Relaxed structures: Cmcm ZrSi2(010) on P63/mcm Ti5Si3(0001)

10 cells of ZrSi2(010) on 3 of Ti5Si3(0001), with [001] along [11-20]; the film is strained by +5.0% and +1.5% in the plane and −2.3% along its normal. The learned potential PET-MAD placed the film on the substrate, for up to three pairs of terminations. DFT then relaxed up to 6 Å on each side of the interface, with the rest of the substrate held and the rest of the film rigid, and the same atoms of each slab alone.

The strained slab of Cmcm ZrSi2(010) alone (80 Si and 40 Zr atoms), relaxed in r2SCAN+rVV10:
120
Lattice="7.44 0 0 -3.72 19.3296 0 0 0 25.6" pbc="T T F"
Si -0.277 6.442 6.641
Si 3.443 6.442 6.63
Si -0.277 18.039 6.636
Si 3.443 18.039 6.64
Si -0.278 2.577 6.669
Si 3.443 2.576 6.661
Si -0.278 10.306 6.666
Si 3.443 10.307 6.651
Si -0.277 14.175 6.657
Si 3.442 14.176 6.651
Zr 1.584 0.639 7.078
Zr 5.302 0.639 7.078
Zr 1.584 4.513 7.078
Zr 5.302 4.513 7.078
Zr 1.585 8.371 7.078
Zr 5.301 8.37 7.078
Zr -2.139 12.242 7.077
Zr 1.584 12.241 7.077
Zr -2.137 16.109 7.078
Zr 1.583 16.109 7.079
Si 3.442 0.643 9.187
Si 7.163 0.644 9.187
Si 1.582 2.576 9.167
Si 5.303 2.576 9.166
Si -0.278 4.508 9.187
Si 3.443 4.507 9.187
Si 1.582 6.442 9.169
Si 5.304 6.442 9.169
Si -0.278 8.375 9.187
Si 3.442 8.376 9.187
Si 1.581 10.307 9.167
Si 5.304 10.307 9.167
Si -0.277 12.24 9.186
Si 3.443 12.241 9.186
Si -2.136 14.174 9.168
Si 1.583 14.174 9.168
Si -0.277 16.105 9.187
Si 3.443 16.106 9.187
Si -2.138 18.04 9.169
Si 1.584 18.039 9.169
Zr -0.277 2.576 11.299
Zr 3.443 2.576 11.299
Zr -0.277 6.442 11.299
Zr 3.443 6.442 11.299
Zr -0.277 10.308 11.299
Zr 3.443 10.308 11.299
Zr -0.277 14.174 11.299
Zr 3.443 14.174 11.299
Zr -0.277 18.04 11.299
Zr 3.443 18.04 11.299
Si 1.584 0.643 12.043
Si 5.304 0.643 12.043
Si 1.584 4.509 12.043
Si 5.304 4.509 12.043
Si 1.584 8.375 12.043
Si 5.304 8.375 12.043
Si -2.136 12.241 12.043
Si 1.584 12.241 12.043
Si -2.136 16.106 12.043
Si 1.584 16.106 12.043
Si 3.444 0.643 13.58
Si 7.164 0.643 13.58
Si -0.276 4.508 13.58
Si 3.444 4.508 13.58
Si -0.276 8.374 13.58
Si 3.444 8.374 13.58
Si -0.276 12.24 13.58
Si 3.444 12.24 13.58
Si -0.276 16.106 13.58
Si 3.444 16.106 13.58
Zr 1.584 2.576 14.326
Zr 5.304 2.576 14.326
Zr 1.584 6.442 14.326
Zr 5.304 6.442 14.326
Zr 1.584 10.308 14.326
Zr 5.304 10.308 14.326
Zr -2.136 14.174 14.326
Zr 1.584 14.174 14.326
Zr -2.136 18.04 14.326
Zr 1.584 18.04 14.326
Si 1.583 0.644 16.452
Si 5.303 0.644 16.452
Si -0.276 2.579 16.48
Si 3.445 2.579 16.48
Si 1.583 4.51 16.452
Si 5.303 4.51 16.452
Si -0.275 6.445 16.48
Si 3.444 6.445 16.48
Si 1.583 8.376 16.452
Si 5.303 8.376 16.452
Si -0.275 10.311 16.48
Si 3.444 10.311 16.48
Si -2.138 12.242 16.452
Si 1.583 12.242 16.452
Si -0.275 14.177 16.48
Si 3.445 14.177 16.48
Si -2.138 16.108 16.452
Si 1.582 16.108 16.452
Si -0.275 18.043 16.48
Si 3.445 18.043 16.48
Zr 3.44 0.642 18.557
Zr 7.16 0.642 18.557
Zr -0.28 4.508 18.557
Zr 3.44 4.508 18.557
Zr -0.28 8.374 18.557
Zr 3.44 8.374 18.557
Zr -0.28 12.24 18.557
Zr 3.44 12.24 18.557
Zr -0.28 16.106 18.557
Zr 3.44 16.106 18.557
Si 1.58 2.574 18.986
Si 5.3 2.574 18.986
Si 1.58 6.44 18.986
Si 5.3 6.44 18.986
Si 1.58 10.306 18.986
Si 5.3 10.306 18.986
Si -2.14 14.172 18.986
Si 1.58 14.172 18.986
Si -2.14 18.038 18.986
Si 1.58 18.038 18.986
